Relaxed crystal structures

ScHf5N3 (C2/m), relaxed in r2SCAN:
{"group": "C2/m", "cell": {"a": 9.977, "b": 7.504, "c": 8.219, "beta": 115.92}, "sites": [["Sc", "4i", 0.1009, 0, 0.3038], ["Hf", "4g", 0, 0.2947, 0], ["Hf", "4i", 0.2381, 0, 0.0332], ["Hf", "4i", 0.4328, 0, 0.6371], ["Hf", "8j", 0.1644, 0.2042, 0.6638], ["N", "2a", 0, 0, 0], ["N", "2c", 0, 0, 0.5], ["N", "4i", 0.3328, 0, 0.8314], ["N", "4i", 0.3334, 0, 0.3338]]}

ScHf5Si4 (P4/m), relaxed in r2SCAN:
{"group": "P4/m", "cell": {"a": 7.01, "c": 3.679}, "sites": [["Sc", "1a", 0, 0, 0], ["Hf", "1c", 0.5, 0.5, 0], ["Hf", "4k", 0.1753, 0.3313, 0.5], ["Si", "4j", 0.1237, 0.624, 0]]}

ScHf5Si4 (Amm2), relaxed in r2SCAN:
{"group": "Amm2", "cell": {"a": 3.685, "b": 9.891, "c": 9.948}, "sites": [["Sc", "2b", 0.5, 0, 0.173], ["Hf", "2b", 0.5, 0, 0.825], ["Hf", "4e", 0.5, 0.3263, -0.0003], ["Hf", "4d", 0, 0.2514, 0.25], ["Si", "4d", 0, 0.1244, -0.0016], ["Si", "2a", 0, 0, 0.3762], ["Si", "2a", 0, 0, 0.6225]]}

ScHf4TaGe4 (Pm), relaxed in r2SCAN:
{"group": "Pm", "cell": {"a": 7.043, "b": 3.735, "c": 7.014, "beta": 89.87}, "sites": [["Sc", "1b", 0.178, 0.5, 0.335], ["Hf", "1b", 0.667, 0.5, 0.1801], ["Hf", "1b", 0.8239, 0.5, 0.6701], ["Hf", "1b", 0.3349, 0.5, 0.8238], ["Hf", "1a", 0.0008, 0, -0.0008], ["Ta", "1a", 0.5046, 0, 0.5026], ["Ge", "1a", 0.1336, 0, 0.6308], ["Ge", "1a", 0.3692, 0, 0.1342], ["Ge", "1a", 0.8705, 0, 0.371], ["Ge", "1a", 0.6305, 0, 0.8724]]}
